Relaxed surfaces of BaGe2Mn4FeSb (P4mm)

Miller indices refer to the conventional cell with roughly a = 4.3 Å, c = 9.6 Å. A slab's termination, or an adsorbate's site, needn't be the most stable one. Unless it was free, the lattice is the bulk crystal's, which may come from another functional.

A (100) slab with Ba3FeGe12Sb beyond the crystal's formula (8 Ba, 6 Fe, 22 Ge, 20 Mn and 6 Sb atoms), relaxed in r2SCAN:
62
Lattice="4.3101 0 0 0 19.2851 0 0 0 28.7304" pbc="T T F"
Ge 2.155 3.552 7.747
Ge 2.155 13.195 7.747
Ge 0 5.179 7.892
Ge 2.155 6.749 7.914
Ge 0 14.822 7.892
Ge 2.155 16.391 7.914
Ba 0 9.437 8.01
Ba 0 19.08 8.01
Fe 2.155 5.017 9.885
Fe 2.155 14.66 9.885
Sb 2.155 1.856 9.963
Mn 0 3.558 10.011
Sb 2.155 11.498 9.963
Mn 0 13.201 10.011
Mn 0 6.489 10.159
Ge 2.155 7.863 10.194
Mn 0 16.131 10.159
Ge 2.155 17.505 10.194
Mn 2.155 3.508 12.123
Mn 2.155 13.151 12.123
Mn 2.155 6.375 12.21
Mn 2.155 16.017 12.21
Ge 0 4.946 12.26
Ba 0 9.609 12.267
Ge 0 14.588 12.26
Ba 0 19.252 12.267
Sb 2.155 1.925 14.365
Mn 0 3.477 14.365
Fe 2.155 4.905 14.365
Mn 0 6.419 14.365
Ge 2.155 7.708 14.365
Sb 2.155 11.567 14.365
Mn 0 13.119 14.365
Fe 2.155 14.548 14.365
Mn 0 16.061 14.365
Ge 2.155 17.35 14.365
Ge 0 4.946 16.47
Mn 2.155 6.375 16.52
Ba 0 9.609 16.463
Ge 0 14.588 16.47
Mn 2.155 16.017 16.52
Ba 0 19.252 16.463
Mn 2.155 3.508 16.608
Mn 2.155 13.151 16.608
Ge 2.155 7.863 18.537
Ge 2.155 17.505 18.537
Mn 0 6.489 18.571
Mn 0 16.131 18.571
Mn 0 3.558 18.719
Mn 0 13.201 18.719
Sb 2.155 1.856 18.767
Fe 2.155 5.017 18.845
Sb 2.155 11.498 18.767
Fe 2.155 14.66 18.845
Ba 0 9.437 20.72
Ba 0 19.08 20.72
Ge 0 5.179 20.838
Ge 2.155 6.749 20.817
Ge 0 14.822 20.838
Ge 2.155 16.391 20.817
Ge 2.155 3.552 20.984
Ge 2.155 13.195 20.984

A (100) slab with Ba3FeGe4Sb beyond the crystal's formula (8 Ba, 6 Fe, 14 Ge, 20 Mn and 6 Sb atoms), relaxed in r2SCAN:
54
Lattice="4.3101 0 0 0 19.2851 0 0 0 28.7304" pbc="T T F"
Ba 0 9.305 8.235
Ba 0 18.948 8.235
Ge 0 5.278 8.261
Ge 0 14.92 8.261
Sb 2.155 2.078 9.72
Sb 2.155 11.721 9.72
Fe 2.155 5.07 9.899
Fe 2.155 14.713 9.899
Mn 0 3.585 10.025
Mn 0 13.228 10.025
Ge 2.155 7.755 10.144
Ge 2.155 17.397 10.144
Mn 0 6.543 10.307
Mn 0 16.186 10.307
Mn 2.155 3.478 12.111
Mn 2.155 13.121 12.111
Ba 0 0.046 12.214
Ba 0 9.689 12.214
Ge 0 4.924 12.28
Mn 2.155 6.397 12.256
Ge 0 14.567 12.28
Mn 2.155 16.039 12.256
Sb 2.155 1.889 14.365
Mn 0 3.451 14.365
Fe 2.155 4.894 14.365
Mn 0 6.442 14.365
Ge 2.155 7.746 14.365
Sb 2.155 11.531 14.365
Mn 0 13.093 14.365
Fe 2.155 14.537 14.365
Mn 0 16.085 14.365
Ge 2.155 17.389 14.365
Ba 0 0.046 16.517
Ge 0 4.924 16.45
Mn 2.155 6.397 16.474
Ba 0 9.689 16.517
Ge 0 14.567 16.45
Mn 2.155 16.039 16.474
Mn 2.155 3.478 16.619
Mn 2.155 13.121 16.619
Mn 0 6.543 18.423
Mn 0 16.186 18.423
Ge 2.155 7.755 18.586
Ge 2.155 17.397 18.586
Mn 0 3.585 18.705
Mn 0 13.228 18.705
Fe 2.155 5.07 18.832
Fe 2.155 14.713 18.832
Sb 2.155 2.078 19.01
Sb 2.155 11.721 19.01
Ge 0 5.278 20.469
Ba 0 9.305 20.496
Ge 0 14.92 20.469
Ba 0 18.948 20.496

A (100) slab with Ba3FeGe4Mn2Sb beyond the crystal's formula (8 Ba, 6 Fe, 14 Ge, 22 Mn and 6 Sb atoms, net moment 10.1 μB), relaxed in r2SCAN:
56
Lattice="4.3101 0 0 0 19.2851 0 0 0 28.7304" pbc="T T F"
Mn 2.155 6.431 7.922
Ge 0 5.129 8.125
Ba 0 9.497 8.142
Ba 0 18.912 8.23
Ge 0 14.945 8.26
Sb 2.155 11.757 9.75
Sb 2.155 1.974 9.789
Fe 2.155 14.72 9.927
Mn 0 13.255 10.028
Mn 0 3.507 10.063
Fe 2.155 4.988 10.054
Ge 2.155 7.786 10.076
Mn 0 6.484 10.235
Ge 2.155 17.39 10.16
Mn 0 16.185 10.318
Mn 2.155 3.479 12.1
Mn 2.155 13.129 12.136
Ba 0 0.043 12.235
Mn 2.155 6.438 12.235
Ba 0 9.681 12.202
Ge 0 4.941 12.269
Ge 0 14.572 12.282
Mn 2.155 16.042 12.266
Sb 2.155 1.952 14.365
Mn 0 3.497 14.365
Fe 2.155 4.926 14.365
Mn 0 6.457 14.365
Ge 2.155 7.776 14.365
Sb 2.155 11.523 14.365
Mn 0 13.091 14.365
Fe 2.155 14.539 14.365
Mn 0 16.085 14.365
Ge 2.155 17.388 14.365
Ge 0 14.572 16.448
Ba 0 0.043 16.496
Ge 0 4.941 16.461
Mn 2.155 6.438 16.496
Ba 0 9.681 16.528
Mn 2.155 16.042 16.465
Mn 2.155 3.479 16.631
Mn 2.155 13.129 16.594
Mn 0 16.185 18.413
Mn 0 6.484 18.495
Ge 2.155 17.39 18.57
Mn 0 3.507 18.667
Fe 2.155 4.988 18.676
Ge 2.155 7.786 18.655
Mn 0 13.255 18.702
Fe 2.155 14.72 18.803
Sb 2.155 1.974 18.941
Sb 2.155 11.757 18.981
Ge 0 14.945 20.471
Ba 0 18.912 20.501
Ge 0 5.129 20.605
Ba 0 9.497 20.588
Mn 2.155 6.431 20.809

A (100) slab with Ge2 beyond the crystal's formula (6 Ba, 6 Fe, 14 Ge, 24 Mn and 6 Sb atoms, net moment 16.4 μB), relaxed in r2SCAN:
56
Lattice="4.3101 0 0 0 19.2851 0 0 0 33.0406" pbc="T T F"
Ge 0 5.025 8.378
Sb 2.155 2.031 9.883
Fe 2.155 5.006 9.853
Mn 0 3.475 10.22
Mn 0 6.548 10.234
Ge 2.155 7.703 10.161
Ba 0 0.082 12.085
Ba 0 9.489 12.143
Ge 0 14.74 12.1
Mn 2.155 3.487 12.185
Mn 2.155 13.403 12.24
Ge 0 4.958 12.34
Mn 2.155 6.364 12.264
Mn 2.155 16.055 12.31
Sb 2.155 11.605 14.245
Mn 0 13.238 14.35
Ge 2.155 17.497 14.333
Sb 2.155 1.875 14.364
Mn 0 3.463 14.413
Fe 2.155 4.914 14.406
Mn 0 6.437 14.433
Ge 2.155 7.756 14.377
Mn 0 16.135 14.377
Fe 2.155 14.653 14.477
Mn 2.155 3.47 16.52
Ge 0 4.936 16.52
Mn 2.155 6.429 16.52
Ba 0 9.632 16.52
Mn 2.155 13.139 16.52
Ge 0 14.67 16.52
Mn 2.155 16.184 16.52
Ba 0 19.24 16.52
Mn 0 3.463 18.628
Fe 2.155 4.914 18.635
Mn 0 6.437 18.608
Fe 2.155 14.653 18.564
Sb 2.155 1.875 18.677
Ge 2.155 7.756 18.664
Mn 0 13.238 18.691
Mn 0 16.135 18.663
Ge 2.155 17.497 18.707
Sb 2.155 11.605 18.796
Ge 0 4.958 20.701
Mn 2.155 16.055 20.731
Mn 2.155 6.364 20.776
Mn 2.155 13.403 20.801
Mn 2.155 3.487 20.856
Ba 0 9.489 20.898
Ge 0 14.74 20.94
Ba 0 0.082 20.956
Mn 0 3.475 22.821
Mn 0 6.548 22.807
Ge 2.155 7.703 22.879
Sb 2.155 2.031 23.157
Fe 2.155 5.006 23.188
Ge 0 5.025 24.663

A (100) slab with Ba2Ge2 beyond the crystal's formula (8 Ba, 6 Fe, 14 Ge, 24 Mn and 6 Sb atoms), relaxed in r2SCAN:
58
Lattice="4.3101 0 0 0 19.2851 0 0 0 28.7304" pbc="T T F"
Mn 2.155 6.43 7.93
Mn 2.155 16.072 7.93
Ge 0 5.128 8.131
Ba 0 9.484 8.123
Ge 0 14.771 8.131
Ba 0 19.127 8.123
Sb 2.155 2.005 9.817
Sb 2.155 11.648 9.817
Mn 0 3.526 10.085
Fe 2.155 4.994 10.065
Ge 2.155 7.787 10.08
Mn 0 13.169 10.085
Fe 2.155 14.636 10.065
Ge 2.155 17.43 10.08
Mn 0 6.49 10.238
Mn 0 16.132 10.238
Mn 2.155 3.496 12.122
Mn 2.155 13.138 12.122
Ba 0 0.044 12.222
Mn 2.155 6.447 12.234
Ba 0 9.686 12.222
Mn 2.155 16.09 12.234
Ge 0 4.955 12.28
Ge 0 14.598 12.28
Sb 2.155 1.948 14.365
Mn 0 3.497 14.365
Fe 2.155 4.938 14.365
Mn 0 6.468 14.365
Ge 2.155 7.779 14.365
Sb 2.155 11.591 14.365
Mn 0 13.139 14.365
Fe 2.155 14.581 14.365
Mn 0 16.11 14.365
Ge 2.155 17.422 14.365
Ba 0 0.044 16.508
Ge 0 4.955 16.451
Mn 2.155 6.447 16.497
Ba 0 9.686 16.508
Ge 0 14.598 16.451
Mn 2.155 16.09 16.497
Mn 2.155 3.496 16.609
Mn 2.155 13.138 16.609
Mn 0 6.49 18.493
Mn 0 16.132 18.493
Mn 0 3.526 18.645
Mn 0 13.169 18.645
Fe 2.155 4.994 18.665
Ge 2.155 7.787 18.65
Fe 2.155 14.636 18.665
Ge 2.155 17.43 18.65
Sb 2.155 2.005 18.913
Sb 2.155 11.648 18.913
Ge 0 5.128 20.599
Ba 0 9.484 20.608
Ge 0 14.771 20.599
Ba 0 19.127 20.608
Mn 2.155 6.43 20.8
Mn 2.155 16.072 20.8

A (100) slab with BaFeGe4Sb beyond the crystal's formula (6 Ba, 6 Fe, 14 Ge, 20 Mn and 6 Sb atoms, net moment 0.9 μB), relaxed in r2SCAN:
52
Lattice="4.3101 0 0 0 19.2851 0 0 0 28.7304" pbc="T T F"
Ba 0 18.868 8.2
Ge 0 15.064 8.279
Ge 0 4.975 8.36
Sb 2.155 11.917 9.689
Fe 2.155 14.813 9.727
Sb 2.155 1.973 9.769
Fe 2.155 4.967 9.857
Mn 0 13.351 10.042
Ge 2.155 7.629 10.094
Mn 0 3.426 10.197
Mn 0 6.508 10.217
Ge 2.155 17.427 10.183
Mn 0 16.224 10.408
Ba 0 9.719 11.855
Mn 2.155 3.457 12.125
Mn 2.155 13.118 12.13
Ba 0 0.056 12.236
Ge 0 4.94 12.309
Mn 2.155 6.385 12.258
Mn 2.155 16.036 12.263
Ge 0 14.555 12.378
Sb 2.155 1.888 14.365
Mn 0 3.436 14.365
Fe 2.155 4.882 14.365
Mn 0 6.472 14.365
Ge 2.155 7.786 14.365
Sb 2.155 11.437 14.365
Mn 0 12.999 14.365
Fe 2.155 14.519 14.365
Mn 0 16.122 14.365
Ge 2.155 17.396 14.365
Ge 0 4.94 16.422
Ge 0 14.555 16.353
Ba 0 0.056 16.495
Mn 2.155 6.385 16.472
Mn 2.155 16.036 16.467
Mn 2.155 3.457 16.606
Mn 2.155 13.118 16.6
Ba 0 9.719 16.875
Mn 0 16.224 18.322
Mn 0 3.426 18.533
Mn 0 6.508 18.513
Ge 2.155 17.427 18.548
Ge 2.155 7.629 18.636
Mn 0 13.351 18.689
Fe 2.155 4.967 18.873
Sb 2.155 1.973 18.962
Sb 2.155 11.917 19.041
Fe 2.155 14.813 19.004
Ge 0 4.975 20.37
Ge 0 15.064 20.451
Ba 0 18.868 20.53

A (100) slab with Ba2Ge2Mn2 beyond the crystal's formula (8 Ba, 6 Fe, 14 Ge, 26 Mn and 6 Sb atoms, net moment 6.9 μB), relaxed in r2SCAN:
60
Lattice="4.3101 0 0 0 19.2851 0 0 0 28.7304" pbc="T T F"
Ge 0 5.115 7.767
Mn 2.155 3.778 7.9
Mn 2.155 16.066 7.92
Mn 2.155 6.407 8.003
Ba 0 9.444 8.123
Ge 0 14.766 8.124
Ba 0 19.124 8.088
Sb 2.155 11.641 9.814
Sb 2.155 1.975 9.907
Mn 0 3.598 10.003
Mn 0 6.432 10.094
Ge 2.155 7.779 10.098
Mn 0 13.162 10.074
Fe 2.155 14.634 10.059
Ge 2.155 17.425 10.068
Fe 2.155 4.993 10.163
Mn 0 16.131 10.228
Mn 2.155 13.13 12.115
Mn 2.155 3.503 12.196
Ge 0 4.985 12.214
Ba 0 9.656 12.209
Mn 2.155 16.082 12.229
Ba 0 19.276 12.242
Mn 2.155 6.46 12.255
Ge 0 14.589 12.27
Sb 2.155 1.925 14.365
Mn 0 3.534 14.365
Fe 2.155 4.95 14.365
Mn 0 6.453 14.365
Ge 2.155 7.796 14.365
Sb 2.155 11.586 14.365
Mn 0 13.134 14.365
Fe 2.155 14.572 14.365
Mn 0 16.093 14.365
Ge 2.155 17.407 14.365
Mn 2.155 3.503 16.535
Ge 0 4.985 16.516
Mn 2.155 6.46 16.476
Ba 0 9.656 16.521
Ge 0 14.589 16.46
Mn 2.155 16.082 16.501
Ba 0 19.276 16.488
Mn 2.155 13.13 16.615
Mn 0 16.131 18.503
Fe 2.155 4.993 18.567
Mn 0 6.432 18.636
Ge 2.155 7.779 18.632
Mn 0 3.598 18.727
Mn 0 13.162 18.657
Fe 2.155 14.634 18.671
Ge 2.155 17.425 18.662
Sb 2.155 1.975 18.823
Sb 2.155 11.641 18.916
Ba 0 9.444 20.607
Ge 0 14.766 20.607
Ba 0 19.124 20.643
Mn 2.155 6.407 20.728
Mn 2.155 3.778 20.83
Mn 2.155 16.066 20.81
Ge 0 5.115 20.963

A (100) slab (6 Ba, 6 Fe, 12 Ge, 24 Mn and 6 Sb atoms, net moment 16.2 μB), relaxed in r2SCAN:
54
Lattice="4.3101 0 0 0 19.2851 0 0 0 28.7304" pbc="T T F"
Sb 2.155 2.074 7.737
Mn 0 3.558 8.023
Ge 2.155 7.66 7.997
Mn 0 6.451 8.075
Fe 2.155 4.984 8.158
Ba 0 0.099 9.906
Ge 0 14.752 9.944
Ba 0 9.471 9.968
Mn 2.155 3.462 10.072
Mn 2.155 13.413 10.085
Ge 0 4.952 10.183
Mn 2.155 6.409 10.154
Mn 2.155 16.066 10.158
Sb 2.155 11.608 12.082
Sb 2.155 1.873 12.197
Ge 2.155 7.776 12.227
Mn 0 13.243 12.192
Mn 0 16.144 12.224
Ge 2.155 17.505 12.18
Mn 0 3.476 12.271
Fe 2.155 4.92 12.271
Mn 0 6.437 12.271
Fe 2.155 14.66 12.324
Mn 2.155 3.468 14.365
Ge 0 4.956 14.365
Mn 2.155 6.433 14.365
Ba 0 9.635 14.365
Mn 2.155 13.142 14.365
Ge 0 14.675 14.365
Mn 2.155 16.189 14.365
Ba 0 19.244 14.365
Fe 2.155 14.66 16.407
Sb 2.155 1.873 16.533
Mn 0 3.476 16.46
Fe 2.155 4.92 16.459
Mn 0 6.437 16.459
Ge 2.155 7.776 16.504
Mn 0 13.243 16.538
Mn 0 16.144 16.506
Sb 2.155 11.608 16.649
Ge 2.155 17.505 16.55
Ge 0 4.952 18.548
Mn 2.155 6.409 18.576
Mn 2.155 13.413 18.645
Mn 2.155 16.066 18.573
Mn 2.155 3.462 18.658
Ba 0 0.099 18.824
Ba 0 9.471 18.763
Ge 0 14.752 18.786
Fe 2.155 4.984 20.573
Mn 0 3.558 20.707
Mn 0 6.451 20.655
Ge 2.155 7.66 20.734
Sb 2.155 2.074 20.994

A (100) slab with Ba2Ge2Mn4 beyond the crystal's formula (8 Ba, 6 Fe, 14 Ge, 28 Mn and 6 Sb atoms), relaxed in r2SCAN:
62
Lattice="4.3101 0 0 0 19.2851 0 0 0 28.7304" pbc="T T F"
Ge 0 5.119 7.765
Ge 0 14.761 7.765
Mn 2.155 3.784 7.894
Mn 2.155 13.427 7.894
Mn 2.155 6.411 7.999
Mn 2.155 16.054 7.999
Ba 0 9.436 8.089
Ba 0 19.078 8.089
Sb 2.155 1.972 9.892
Sb 2.155 11.614 9.892
Mn 0 3.595 9.992
Mn 0 13.238 9.992
Mn 0 6.433 10.092
Ge 2.155 7.778 10.092
Mn 0 16.075 10.092
Ge 2.155 17.421 10.092
Fe 2.155 4.994 10.157
Fe 2.155 14.636 10.157
Mn 2.155 3.493 12.187
Ge 0 4.972 12.209
Ba 0 9.61 12.225
Mn 2.155 13.136 12.187
Ge 0 14.614 12.209
Ba 0 19.253 12.225
Mn 2.155 6.451 12.251
Mn 2.155 16.094 12.251
Sb 2.155 1.92 14.365
Mn 0 3.526 14.365
Fe 2.155 4.94 14.365
Mn 0 6.438 14.365
Ge 2.155 7.784 14.365
Sb 2.155 11.563 14.365
Mn 0 13.169 14.365
Fe 2.155 14.582 14.365
Mn 0 16.08 14.365
Ge 2.155 17.426 14.365
Mn 2.155 3.493 16.543
Ge 0 4.972 16.521
Mn 2.155 6.451 16.479
Ba 0 9.61 16.505
Mn 2.155 13.136 16.543
Ge 0 14.614 16.521
Mn 2.155 16.094 16.479
Ba 0 19.253 16.505
Fe 2.155 4.994 18.573
Mn 0 6.433 18.639
Ge 2.155 7.778 18.639
Fe 2.155 14.636 18.573
Mn 0 16.075 18.639
Ge 2.155 17.421 18.639
Mn 0 3.595 18.739
Mn 0 13.238 18.739
Sb 2.155 1.972 18.839
Sb 2.155 11.614 18.839
Ba 0 9.436 20.641
Ba 0 19.078 20.641
Mn 2.155 6.411 20.732
Mn 2.155 16.054 20.732
Mn 2.155 3.784 20.836
Mn 2.155 13.427 20.836
Ge 0 5.119 20.965
Ge 0 14.761 20.965
